Relaxed structures from a DFT study of interstitial H at the coincidence interface of Si-terminated NiSi2(111) with Si-terminated 3C-SiC(111)

They can include metastable forms and reference structures, such as a clean host or a free molecule. Learned potentials proposed many of the starting structures, and made any amorphous part.

A periodic cell (C52HNi36Si124), relaxed in r2SCAN with the first 53 atoms held:
213
Lattice="11.424 0 0 -5.712 9.8935 0 0 0 22.908" pbc="T T T"
Ni 3.898 2.085 0.01
Ni 7.672 2.325 0.01
Ni 5.577 5.473 0.01
Ni 0.246 2.235 0.47
Ni -3.891 8.561 0.47
Ni 3.656 8.981 0.47
Ni -1.801 5.4 0.63
Ni 1.938 5.625 0.63
Ni -0.126 8.751 0.63
Si 2.005 0.93 0.915
Si 9.618 1.262 0.915
Si 5.524 7.69 0.915
Si 5.745 1.11 0.989
Si 3.809 4.361 0.989
Si 7.593 4.412 0.989
Si 0.129 4.414 1.189
Si -1.945 7.572 1.189
Si 1.827 7.79 1.189
Si -5.708 9.89 19.834
Si 3.042 0.821 20.099
Si 6.178 1.5 20.095
Si 9.194 2.215 20.099
Si 0.776 2.957 20.073
Si 3.931 3.791 20.095
Si 7.038 4.592 20.095
Si -1.379 5.365 20.126
Si 1.758 6.009 20.126
Si 4.911 6.846 20.099
Si -3.531 7.741 20.073
Si -0.368 8.403 20.126
Si 2.766 9.079 20.073
C 9.785 0.465 20.57
C 1.231 1.185 20.57
C 6.131 8.233 20.57
C 4.431 2.074 20.747
C 7.415 2.792 20.747
C -1.005 3.548 20.674
C 2.133 4.172 20.678
C 5.301 5.017 20.747
C -3.157 5.958 20.678
C 0.004 6.592 20.711
C 3.144 7.24 20.674
C -2.128 8.987 20.674
C 1.035 9.646 20.678
Si -5.708 9.89 22.236
Si 5.716 3.294 22.285
Si -1.512 3.404 22.504
Si 1.989 3.573 22.499
Si -3.604 6.383 22.499
Si 3.522 6.873 22.504
Si -1.999 9.499 22.504
Si 1.626 9.821 22.499
Si 0.004 6.592 22.613
Si 3.828 2.171 2.426
Si 7.63 2.221 2.426
Si 5.686 5.489 2.425
Si 0.046 2.2 2.695
Si -3.822 8.75 2.695
Si 3.784 8.825 2.695
Si -1.867 5.469 2.819
Si 1.909 5.533 2.819
Si -0.034 8.771 2.82
Ni 5.734 1.144 3.334
Ni 3.844 4.348 3.334
Ni 7.564 4.383 3.334
Ni 1.996 1.095 3.392
Ni 9.477 1.171 3.393
Ni 5.669 7.612 3.393
Ni 0.037 4.383 3.566
Ni -1.927 7.663 3.565
Ni 1.896 7.723 3.566
Si 5.714 3.29 4.119
Si 5.713 9.887 4.062
Si 7.601 0.035 4.206
Si -1.914 3.325 4.199
Si 1.952 3.286 4.207
Si 3.787 6.562 4.199
Si 7.589 6.552 4.206
Si -1.867 9.88 4.199
Si 0.002 6.589 4.323
Si 1.944 1.121 5.732
Si 5.699 1.113 5.68
Si 9.485 1.115 5.732
Si 3.836 4.401 5.68
Si 7.616 4.371 5.68
Si 5.72 7.649 5.732
Si 0.025 4.408 5.851
Si -1.897 7.668 5.851
Si 1.886 7.703 5.851
Ni 5.718 3.295 6.423
Ni -5.707 9.89 6.366
Ni -1.886 3.323 6.53
Ni 3.783 6.589 6.53
Ni -1.882 9.866 6.529
Ni 7.536 0 6.555
Ni 1.954 3.367 6.556
Ni -3.763 6.518 6.556
Ni 0.005 6.593 6.673
Si 0.043 2.179 7.233
Si 3.844 2.187 7.197
Si 7.612 2.225 7.197
Si 5.694 5.469 7.197
Si -3.837 8.764 7.233
Si 3.805 8.832 7.234
Si -1.866 5.466 7.477
Si 1.915 5.533 7.476
Si -0.035 8.775 7.476
Si 5.717 3.295 8.784
Si -5.707 9.888 8.793
Si 7.514 0.042 8.912
Si -1.816 3.284 8.889
Si 2.002 3.364 8.913
Si 7.636 6.476 8.913
Si 3.78 6.668 8.888
Si -1.948 9.824 8.887
Si 0.005 6.592 9.042
Ni 3.863 2.156 9.41
Ni 7.63 2.258 9.41
Ni 5.658 5.469 9.41
Ni 0.154 2.161 9.492
Ni -3.906 8.678 9.492
Ni 3.766 8.935 9.492
Ni -1.776 5.37 9.892
Ni 1.955 5.658 9.89
Ni -0.163 8.747 9.891
Si 2.074 0.988 10.288
Si 5.755 1.188 10.293
Si 9.534 1.29 10.289
Si 3.874 4.313 10.293
Si 7.522 4.381 10.293
Si 5.541 7.604 10.289
Si 0.213 4.242 10.46
Si -2.133 7.588 10.461
Si 1.933 7.945 10.461
H -5.705 9.89 11.257
Si -1.357 5.305 12.43
Si 1.801 6.057 12.43
Si -0.429 8.416 12.43
Si 2.982 0.825 12.564
Si 6.114 1.491 12.597
Si 9.223 2.161 12.565
Si 0.797 3.138 12.59
Si 3.956 3.853 12.597
Si 7.081 4.541 12.597
Si 4.947 6.898 12.564
Si -3.383 7.634 12.59
Si 2.602 9.005 12.589
Si -5.707 9.89 12.718
C 0.005 6.593 13.035
C 9.635 0.406 13.217
C 1.257 1.346 13.218
C 4.356 2.058 13.167
C 7.468 2.735 13.167
C -0.969 3.53 13.172
C 2.19 4.325 13.188
C 5.326 5.091 13.167
C -3.051 5.834 13.188
C 3.145 7.28 13.171
C 6.26 8.132 13.218
C -2.16 8.967 13.172
C 0.877 9.618 13.187
Si 0.005 6.593 14.994
Si 9.643 0.461 15.095
Si 1.3 1.311 15.096
Si 4.378 2.04 15.08
Si 7.472 2.763 15.08
Si -0.922 3.548 15.059
Si 2.188 4.323 15.079
Si 5.3 5.081 15.08
Si -3.052 5.836 15.079
Si 3.105 7.312 15.059
Si 6.208 8.111 15.096
Si -2.168 8.917 15.059
Si 0.878 9.617 15.079
C 4.846 0.267 15.695
C 7.9 0.986 15.699
C -0.48 1.78 15.655
C 2.625 2.558 15.699
C 5.717 3.295 15.683
C 8.774 4.054 15.696
C 0.414 4.822 15.657
C 3.53 5.562 15.695
C 6.624 6.34 15.699
C -1.733 7.123 15.657
C 1.333 7.832 15.656
C 4.415 8.579 15.655
C -3.921 9.419 15.655
Si -0.477 1.777 17.531
Si 4.415 8.584 17.531
Si -3.926 9.416 17.531
Si 4.84 0.262 17.592
Si 7.909 0.982 17.589
Si 2.617 2.553 17.59
Si 5.716 3.295 17.59
Si 8.781 4.052 17.592
Si 0.412 4.821 17.574
Si 3.528 5.569 17.592
Si 6.623 6.349 17.59
Si -1.734 7.125 17.574
Si 1.335 7.832 17.574
C -5.708 9.89 18.007
C 3.086 0.798 18.189
C 6.153 1.516 18.204
C 9.194 2.265 18.189
C 0.825 3.036 18.168
C 3.957 3.806 18.204
C 7.038 4.562 18.204
C -1.34 5.344 18.208
C 1.757 6.053 18.208
C 4.869 6.821 18.189
C -3.486 7.659 18.168
C -0.405 8.38 18.208
C 2.673 9.082 18.168

A periodic cell (C52HNi36Si124), relaxed in r2SCAN with the first 53 atoms held:
213
Lattice="11.424 0 0 -5.712 9.8935 0 0 0 22.908" pbc="T T T"
Ni 3.898 2.085 0.01
Ni 7.672 2.325 0.01
Ni 5.577 5.473 0.01
Ni 0.246 2.235 0.47
Ni -3.891 8.561 0.47
Ni 3.656 8.981 0.47
Ni -1.801 5.4 0.63
Ni 1.938 5.625 0.63
Ni -0.126 8.751 0.63
Si 2.005 0.93 0.915
Si 9.618 1.262 0.915
Si 5.524 7.69 0.915
Si 5.745 1.11 0.989
Si 3.809 4.361 0.989
Si 7.593 4.412 0.989
Si 0.129 4.414 1.189
Si -1.945 7.572 1.189
Si 1.827 7.79 1.189
Si -5.708 9.89 19.834
Si 3.042 0.821 20.099
Si 6.178 1.5 20.095
Si 9.194 2.215 20.099
Si 0.776 2.957 20.073
Si 3.931 3.791 20.095
Si 7.038 4.592 20.095
Si -1.379 5.365 20.126
Si 1.758 6.009 20.126
Si 4.911 6.846 20.099
Si -3.531 7.741 20.073
Si -0.368 8.403 20.126
Si 2.766 9.079 20.073
C 9.785 0.465 20.57
C 1.231 1.185 20.57
C 6.131 8.233 20.57
C 4.431 2.074 20.747
C 7.415 2.792 20.747
C -1.005 3.548 20.674
C 2.133 4.172 20.678
C 5.301 5.017 20.747
C -3.157 5.958 20.678
C 0.004 6.592 20.711
C 3.144 7.24 20.674
C -2.128 8.987 20.674
C 1.035 9.646 20.678
Si -5.708 9.89 22.236
Si 5.716 3.294 22.285
Si -1.512 3.404 22.504
Si 1.989 3.573 22.499
Si -3.604 6.383 22.499
Si 3.522 6.873 22.504
Si -1.999 9.499 22.504
Si 1.626 9.821 22.499
Si 0.004 6.592 22.613
Si 3.828 2.119 2.424
Si 7.629 2.18 2.431
Si 5.689 5.441 2.419
Si 0.047 2.129 2.687
Si -3.821 8.674 2.685
Si 3.783 8.766 2.694
Si -1.864 5.409 2.817
Si 1.913 5.471 2.816
Si -0.035 8.709 2.823
Ni 2 0.995 3.344
Ni 5.728 1.077 3.342
Ni 3.847 4.287 3.325
Ni 7.566 4.337 3.34
Ni 9.475 1.11 3.384
Ni 5.677 7.552 3.361
Ni 0.042 4.31 3.545
Ni -1.933 7.601 3.558
Ni 1.895 7.659 3.56
Si 1.953 3.172 4.128
Si 5.723 3.224 4.106
Si 5.711 9.812 4.059
Si 9.513 3.254 4.196
Si 3.801 6.505 4.167
Si 7.588 6.499 4.217
Si -1.874 9.803 4.213
Si 1.894 9.862 4.21
Si -0.004 6.52 4.298
Si 1.931 0.937 5.705
Si 5.699 0.997 5.689
Si 9.499 1.004 5.745
Si 3.832 4.285 5.657
Si 7.622 4.283 5.684
Si 5.726 7.556 5.727
Si 0.036 4.262 5.823
Si 1.91 7.621 5.849
Si -1.918 7.564 5.851
Ni 5.699 9.758 6.325
Ni 1.956 3.145 6.417
Ni 5.724 3.19 6.404
Ni 9.548 3.227 6.527
Ni 3.797 6.484 6.468
Ni 7.663 6.428 6.565
Ni 0.004 6.485 6.62
Ni -1.88 9.724 6.56
Ni 1.835 9.796 6.554
Si 3.85 2.06 7.147
Si 7.623 2.115 7.18
Si 1.931 5.318 7.202
Si 5.695 5.371 7.16
Si 0.048 1.995 7.257
Si 3.834 8.722 7.325
Si -1.87 5.371 7.441
Si -3.908 8.684 7.357
Si -0.005 8.651 7.463
Si 1.997 3.062 8.771
Si 5.719 3.167 8.758
Si 3.764 6.481 8.811
Si -1.788 3.182 8.863
Si 7.64 6.374 8.918
Si -1.94 9.62 8.91
Si 1.812 9.807 8.922
Si 0.022 6.414 8.957
Ni 3.915 1.966 9.355
Ni 7.63 2.171 9.389
Ni 1.953 5.229 9.424
Ni 5.658 5.335 9.363
Ni 0.134 1.997 9.53
Ni 3.656 8.693 9.626
Ni -3.901 8.526 9.682
Ni -1.766 5.272 9.882
Ni -0.089 8.588 9.907
Si 3.86 4.134 10.215
Si 2.158 0.919 10.306
Si 5.788 1.051 10.298
Si 9.453 1.271 10.316
Si 7.521 4.288 10.284
Si 1.841 7.319 10.349
Si 5.48 7.358 10.321
Si 5.669 9.753 10.331
Si 0.223 4.108 10.368
Si -2.044 7.466 10.462
H 2.733 9.21 11.276
Si -1.36 5.34 12.419
Si -0.423 8.423 12.439
Si 1.786 6.23 12.53
Si 2.991 0.846 12.574
Si 6.114 1.504 12.595
Si 9.23 2.196 12.595
Si 0.805 3.179 12.565
Si 3.949 3.884 12.562
Si 7.074 4.557 12.584
Si 4.935 6.92 12.61
Si -3.401 7.666 12.565
Si 0.006 0.022 12.666
Si 2.661 9.155 12.776
C 2.186 4.414 13.142
C -0.019 6.629 13.088
C 1.262 1.383 13.2
C 4.355 2.087 13.16
C 7.466 2.754 13.173
C -0.956 3.573 13.161
C 5.313 5.109 13.166
C -3.063 5.86 13.17
C 3.153 7.385 13.232
C 6.254 8.161 13.225
C -2.16 8.984 13.162
C 0.877 9.641 13.222
C 9.688 0.493 13.309
Si -0.009 6.619 15.022
Si 1.3 1.339 15.084
Si 4.378 2.067 15.073
Si 7.471 2.783 15.085
Si -0.914 3.582 15.059
Si 2.187 4.366 15.06
Si 5.296 5.098 15.079
Si -3.06 5.86 15.07
Si 3.11 7.357 15.106
Si 6.206 8.143 15.1
Si -2.171 8.936 15.055
Si 0.869 9.642 15.109
Si 9.677 0.513 15.154
C 4.838 0.291 15.7
C 7.905 1.01 15.716
C -0.461 1.825 15.68
C 2.624 2.592 15.682
C 5.716 3.314 15.685
C 8.775 4.078 15.689
C 0.417 4.85 15.661
C 3.53 5.591 15.697
C 6.62 6.361 15.696
C -1.745 7.144 15.666
C 1.327 7.858 15.681
C 4.425 8.614 15.687
C -3.92 9.445 15.652
Si -0.466 1.802 17.546
Si 4.421 8.602 17.549
Si -3.925 9.434 17.529
Si 4.836 0.278 17.595
Si 7.909 0.998 17.6
Si 2.617 2.572 17.583
Si 5.717 3.308 17.591
Si 8.782 4.067 17.59
Si 0.415 4.835 17.578
Si 3.528 5.583 17.595
Si 6.623 6.362 17.588
Si -1.741 7.139 17.579
Si 1.331 7.848 17.589
C 0.009 0.015 18.012
C 3.084 0.814 18.188
C 6.152 1.528 18.207
C 9.197 2.28 18.192
C 0.832 3.055 18.175
C 3.958 3.819 18.203
C 7.039 4.574 18.202
C -1.34 5.356 18.208
C 1.758 6.066 18.212
C 4.87 6.832 18.193
C -3.49 7.673 18.169
C -0.41 8.393 18.212
C 2.674 9.095 18.175

A periodic cell (C52HNi36Si124), relaxed in r2SCAN with the first 53 atoms held:
213
Lattice="11.424 0 0 -5.712 9.8935 0 0 0 22.908" pbc="T T T"
Ni 3.898 2.085 0.01
Ni 7.672 2.325 0.01
Ni 5.577 5.473 0.01
Ni 0.246 2.235 0.47
Ni -3.891 8.561 0.47
Ni 3.656 8.981 0.47
Ni -1.801 5.4 0.63
Ni 1.938 5.625 0.63
Ni -0.126 8.751 0.63
Si 2.005 0.93 0.915
Si 9.618 1.262 0.915
Si 5.524 7.69 0.915
Si 5.745 1.11 0.989
Si 3.809 4.361 0.989
Si 7.593 4.412 0.989
Si 0.129 4.414 1.189
Si -1.945 7.572 1.189
Si 1.827 7.79 1.189
Si -5.708 9.89 19.834
Si 3.042 0.821 20.099
Si 6.178 1.5 20.095
Si 9.194 2.215 20.099
Si 0.776 2.957 20.073
Si 3.931 3.791 20.095
Si 7.038 4.592 20.095
Si -1.379 5.365 20.126
Si 1.758 6.009 20.126
Si 4.911 6.846 20.099
Si -3.531 7.741 20.073
Si -0.368 8.403 20.126
Si 2.766 9.079 20.073
C 9.785 0.465 20.57
C 1.231 1.185 20.57
C 6.131 8.233 20.57
C 4.431 2.074 20.747
C 7.415 2.792 20.747
C -1.005 3.548 20.674
C 2.133 4.172 20.678
C 5.301 5.017 20.747
C -3.157 5.958 20.678
C 0.004 6.592 20.711
C 3.144 7.24 20.674
C -2.128 8.987 20.674
C 1.035 9.646 20.678
Si -5.708 9.89 22.236
Si 5.716 3.294 22.285
Si -1.512 3.404 22.504
Si 1.989 3.573 22.499
Si -3.604 6.383 22.499
Si 3.522 6.873 22.504
Si -1.999 9.499 22.504
Si 1.626 9.821 22.499
Si 0.004 6.592 22.613
Si 3.821 2.175 2.428
Si 7.618 2.226 2.423
Si 5.68 5.49 2.425
Si 0.033 2.204 2.694
Si -3.828 8.754 2.693
Si 3.773 8.831 2.692
Si -1.871 5.469 2.821
Si 1.901 5.538 2.821
Si -0.037 8.773 2.821
Ni 5.723 1.142 3.338
Ni 3.833 4.355 3.338
Ni 7.561 4.388 3.336
Ni 1.986 1.099 3.384
Ni 9.454 1.181 3.377
Ni 5.66 7.614 3.378
Ni 0.03 4.386 3.569
Ni -1.931 7.664 3.555
Ni 1.891 7.729 3.57
Si 11.404 0.004 4.037
Si 5.706 3.294 4.103
Si 7.594 0.038 4.217
Si -1.916 3.324 4.206
Si 1.94 3.286 4.208
Si 3.78 6.572 4.203
Si 7.577 6.562 4.195
Si -1.884 9.882 4.195
Si 0.003 6.589 4.323
Si 1.906 1.123 5.736
Si 5.683 1.11 5.681
Si 9.47 1.12 5.739
Si 3.815 4.412 5.684
Si 7.613 4.379 5.68
Si 5.691 7.673 5.726
Si -1.89 7.658 5.835
Si 0.021 4.381 5.863
Si 1.895 7.723 5.864
Ni 11.389 0.014 6.286
Ni 5.706 3.301 6.398
Ni -1.891 3.33 6.541
Ni -3.774 6.537 6.54
Ni 3.768 6.603 6.538
Ni -1.905 9.854 6.527
Ni 7.512 0.001 6.57
Ni 1.943 3.356 6.555
Ni 0.005 6.588 6.668
Si 3.832 2.185 7.167
Si 7.602 2.229 7.172
Si 5.685 5.48 7.164
Si -3.856 8.774 7.157
Si 0.033 2.126 7.321
Si 3.825 8.874 7.327
Si -1.881 5.476 7.448
Si 1.907 5.52 7.448
Si -0.05 8.769 7.471
H -4.91 9.207 8.333
Si 5.709 3.299 8.753
Si 7.494 0.034 8.922
Si -1.811 3.289 8.882
Si 1.984 3.355 8.91
Si 7.628 6.469 8.89
Si 3.754 6.689 8.875
Si -1.964 9.818 8.869
Si -0.01 6.588 9.027
Ni 3.877 2.161 9.373
Ni 7.608 2.271 9.378
Ni 5.644 5.461 9.371
Ni -3.965 8.686 9.482
Ni 0.152 2.194 9.633
Ni 3.7 8.931 9.653
Ni -1.816 5.388 9.857
Ni 1.947 5.634 9.853
Ni -0.21 8.735 9.905
Si 2.17 1.038 10.327
Si 5.747 1.193 10.287
Si 9.43 1.366 10.331
Si 3.871 4.307 10.28
Si 7.496 4.385 10.284
Si 5.487 7.488 10.336
Si 11.4 0.006 10.356
Si 0.173 4.312 10.457
Si -2.195 7.599 10.452
Si 1.85 7.887 10.47
Si -1.34 5.296 12.441
Si 1.795 6.069 12.433
Si -0.415 8.417 12.427
Si 2.995 0.821 12.585
Si 6.119 1.49 12.593
Si 9.219 2.167 12.594
Si 0.796 3.123 12.582
Si 3.958 3.851 12.588
Si 7.085 4.539 12.596
Si 4.945 6.885 12.595
Si -3.372 7.625 12.6
Si 2.622 9.009 12.58
Si -5.7 9.889 12.669
C 0.005 6.594 13.045
C 9.646 0.407 13.221
C 1.263 1.34 13.22
C 4.363 2.058 13.17
C 7.467 2.737 13.175
C -0.961 3.525 13.18
C 2.187 4.324 13.172
C 5.329 5.083 13.173
C -3.041 5.826 13.189
C 3.146 7.283 13.177
C 6.267 8.129 13.213
C -2.147 8.959 13.179
C 0.891 9.618 13.18
Si 0.007 6.593 14.999
Si 9.653 0.459 15.095
Si 1.3 1.306 15.094
Si 4.383 2.041 15.082
Si 7.473 2.762 15.086
Si -0.915 3.547 15.066
Si 2.188 4.321 15.073
Si 5.303 5.077 15.084
Si -3.047 5.832 15.082
Si 3.105 7.313 15.062
Si 6.213 8.115 15.091
Si -2.16 8.914 15.064
Si 0.887 9.617 15.076
C 4.853 0.267 15.694
C 7.907 0.985 15.699
C -0.475 1.779 15.658
C 2.627 2.557 15.696
C 5.719 3.293 15.688
C 8.778 4.052 15.698
C 0.419 4.822 15.658
C 3.531 5.56 15.692
C 6.628 6.34 15.697
C -1.73 7.12 15.661
C 1.336 7.833 15.659
C 4.42 8.577 15.655
C -3.915 9.417 15.655
Si -0.474 1.776 17.533
Si 4.418 8.583 17.531
Si -3.923 9.415 17.531
Si 4.844 0.262 17.592
Si 7.912 0.981 17.589
Si 2.619 2.552 17.588
Si 5.718 3.294 17.593
Si 8.783 4.051 17.594
Si 0.416 4.82 17.576
Si 3.529 5.568 17.591
Si 6.625 6.349 17.589
Si -1.733 7.124 17.577
Si 1.336 7.833 17.576
C -5.705 9.889 18.007
C 3.088 0.797 18.188
C 6.156 1.515 18.204
C 9.196 2.264 18.19
C 0.827 3.036 18.168
C 3.958 3.805 18.204
C 7.04 4.562 18.204
C -1.337 5.343 18.209
C 1.759 6.053 18.208
C 4.87 6.819 18.188
C -3.485 7.659 18.169
C -0.404 8.38 18.209
C 2.676 9.081 18.168

A periodic cell (C52HNi36Si124), relaxed in r2SCAN with the first 53 atoms held:
213
Lattice="11.424 0 0 -5.712 9.8935 0 0 0 22.908" pbc="T T T"
Ni 3.898 2.085 0.01
Ni 7.672 2.325 0.01
Ni 5.577 5.473 0.01
Ni 0.246 2.235 0.47
Ni -3.891 8.561 0.47
Ni 3.656 8.981 0.47
Ni -1.801 5.4 0.63
Ni 1.938 5.625 0.63
Ni -0.126 8.751 0.63
Si 2.005 0.93 0.915
Si 9.618 1.262 0.915
Si 5.524 7.69 0.915
Si 5.745 1.11 0.989
Si 3.809 4.361 0.989
Si 7.593 4.412 0.989
Si 0.129 4.414 1.189
Si -1.945 7.572 1.189
Si 1.827 7.79 1.189
Si -5.708 9.89 19.834
Si 3.042 0.821 20.099
Si 6.178 1.5 20.095
Si 9.194 2.215 20.099
Si 0.776 2.957 20.073
Si 3.931 3.791 20.095
Si 7.038 4.592 20.095
Si -1.379 5.365 20.126
Si 1.758 6.009 20.126
Si 4.911 6.846 20.099
Si -3.531 7.741 20.073
Si -0.368 8.403 20.126
Si 2.766 9.079 20.073
C 9.785 0.465 20.57
C 1.231 1.185 20.57
C 6.131 8.233 20.57
C 4.431 2.074 20.747
C 7.415 2.792 20.747
C -1.005 3.548 20.674
C 2.133 4.172 20.678
C 5.301 5.017 20.747
C -3.157 5.958 20.678
C 0.004 6.592 20.711
C 3.144 7.24 20.674
C -2.128 8.987 20.674
C 1.035 9.646 20.678
Si -5.708 9.89 22.236
Si 5.716 3.294 22.285
Si -1.512 3.404 22.504
Si 1.989 3.573 22.499
Si -3.604 6.383 22.499
Si 3.522 6.873 22.504
Si -1.999 9.499 22.504
Si 1.626 9.821 22.499
Si 0.004 6.592 22.613
Si 3.826 2.174 2.428
Si 7.625 2.224 2.428
Si 5.683 5.492 2.427
Si 0.04 2.203 2.696
Si -3.827 8.753 2.694
Si 3.778 8.829 2.695
Si -1.867 5.474 2.822
Si 1.902 5.542 2.823
Si -0.036 8.768 2.822
Ni 5.73 1.135 3.334
Ni 3.833 4.357 3.334
Ni 7.568 4.39 3.332
Ni 1.992 1.098 3.38
Ni 9.469 1.175 3.383
Ni 5.662 7.616 3.378
Ni 0.033 4.386 3.568
Ni -1.931 7.668 3.563
Ni 1.893 7.729 3.577
Si 5.71 3.292 4.083
Si 5.706 9.892 4.06
Si 7.604 0.04 4.22
Si -1.911 3.321 4.205
Si 1.943 3.281 4.208
Si 3.785 6.576 4.207
Si 7.579 6.564 4.197
Si -1.879 9.881 4.202
Si -0.002 6.593 4.329
Si 1.921 1.109 5.738
Si 5.687 1.101 5.678
Si 9.497 1.112 5.746
Si 3.815 4.415 5.676
Si 7.622 4.38 5.674
Si 5.703 7.678 5.736
Si 0.027 4.385 5.861
Si -1.924 7.678 5.855
Si 1.898 7.73 5.872
Ni 11.417 0.005 6.323
Ni 5.707 3.298 6.366
Ni -1.88 3.324 6.538
Ni 7.645 6.533 6.533
Ni 3.773 6.605 6.545
Ni -1.894 9.857 6.537
Ni 7.534 0.016 6.574
Ni 1.947 3.358 6.554
Ni -0.002 6.594 6.669
Si 3.837 2.185 7.155
Si 7.605 2.239 7.171
Si 5.688 5.473 7.152
Si 0.051 2.118 7.328
Si -3.908 8.799 7.312
Si 3.853 8.877 7.332
Si -1.888 5.477 7.434
Si 1.908 5.525 7.442
Si -0.037 8.778 7.45
Si 5.68 3.31 8.682
Si 7.501 0.03 8.919
Si -1.787 3.284 8.862
Si 1.988 3.364 8.907
Si 7.62 6.528 8.864
Si 3.761 6.695 8.882
Si -1.974 9.802 8.873
Si -0.008 6.582 9.021
Ni 3.878 2.162 9.364
Ni 7.585 2.299 9.391
Ni 5.659 5.449 9.366
Ni 0.171 2.202 9.641
Ni -3.901 8.668 9.615
Ni 3.717 8.942 9.643
Ni -1.825 5.364 9.848
Ni 1.955 5.638 9.853
Ni -0.175 8.737 9.87
Si 2.177 1.038 10.324
Si 5.721 1.157 10.278
Si 9.454 1.361 10.317
Si 3.876 4.309 10.271
Si 7.502 4.453 10.297
Si 5.517 7.492 10.323
Si -5.708 9.89 10.315
Si 0.18 4.323 10.458
Si -2.104 7.563 10.463
Si 1.875 7.888 10.466
H 7.37 2.807 10.796
Si -1.34 5.299 12.438
Si 1.795 6.067 12.426
Si -0.43 8.4 12.428
Si 2.992 0.823 12.588
Si 6.106 1.476 12.595
Si 9.226 2.159 12.592
Si 0.792 3.115 12.575
Si 3.962 3.849 12.583
Si 7.085 4.558 12.613
Si 4.943 6.888 12.588
Si -3.386 7.64 12.586
Si 2.618 9.004 12.575
Si -5.705 9.886 12.65
C 0.007 6.589 13.047
C 9.645 0.402 13.218
C 1.257 1.335 13.214
C 4.36 2.056 13.171
C 7.464 2.736 13.166
C -0.962 3.523 13.178
C 2.187 4.319 13.163
C 5.325 5.087 13.174
C -3.04 5.84 13.189
C 3.145 7.28 13.174
C 6.259 8.132 13.213
C -2.158 8.962 13.175
C 0.882 9.608 13.176
Si 0.007 6.59 15
Si 9.653 0.455 15.092
Si 1.297 1.302 15.091
Si 4.381 2.039 15.082
Si 7.471 2.76 15.081
Si -0.917 3.545 15.063
Si 2.187 4.318 15.068
Si 5.3 5.077 15.085
Si -3.048 5.838 15.082
Si 3.104 7.311 15.06
Si 6.207 8.116 15.09
Si -2.166 8.912 15.062
Si 0.883 9.613 15.074
C 4.85 0.265 15.692
C 7.905 0.982 15.694
C -0.477 1.777 15.656
C 2.624 2.554 15.693
C 5.718 3.293 15.686
C 8.775 4.053 15.693
C 0.418 4.819 15.656
C 3.528 5.558 15.691
C 6.626 6.341 15.696
C -1.73 7.121 15.662
C 1.335 7.83 15.659
C 4.416 8.575 15.656
C -3.918 9.415 15.655
Si -0.475 1.775 17.531
Si 4.416 8.582 17.531
Si -3.925 9.415 17.53
Si 4.843 0.261 17.591
Si 7.91 0.98 17.587
Si 2.617 2.551 17.587
Si 5.717 3.293 17.593
Si 8.781 4.051 17.592
Si 0.415 4.818 17.575
Si 3.527 5.567 17.59
Si 6.624 6.349 17.588
Si -1.733 7.124 17.577
Si 1.336 7.831 17.576
C -5.707 9.888 18.007
C 3.087 0.796 18.187
C 6.155 1.514 18.203
C 9.195 2.264 18.188
C 0.826 3.035 18.167
C 3.957 3.804 18.203
C 7.039 4.562 18.203
C -1.338 5.342 18.207
C 1.758 6.052 18.208
C 4.869 6.819 18.188
C -3.485 7.658 18.168
C -0.404 8.38 18.209
C 2.675 9.081 18.167
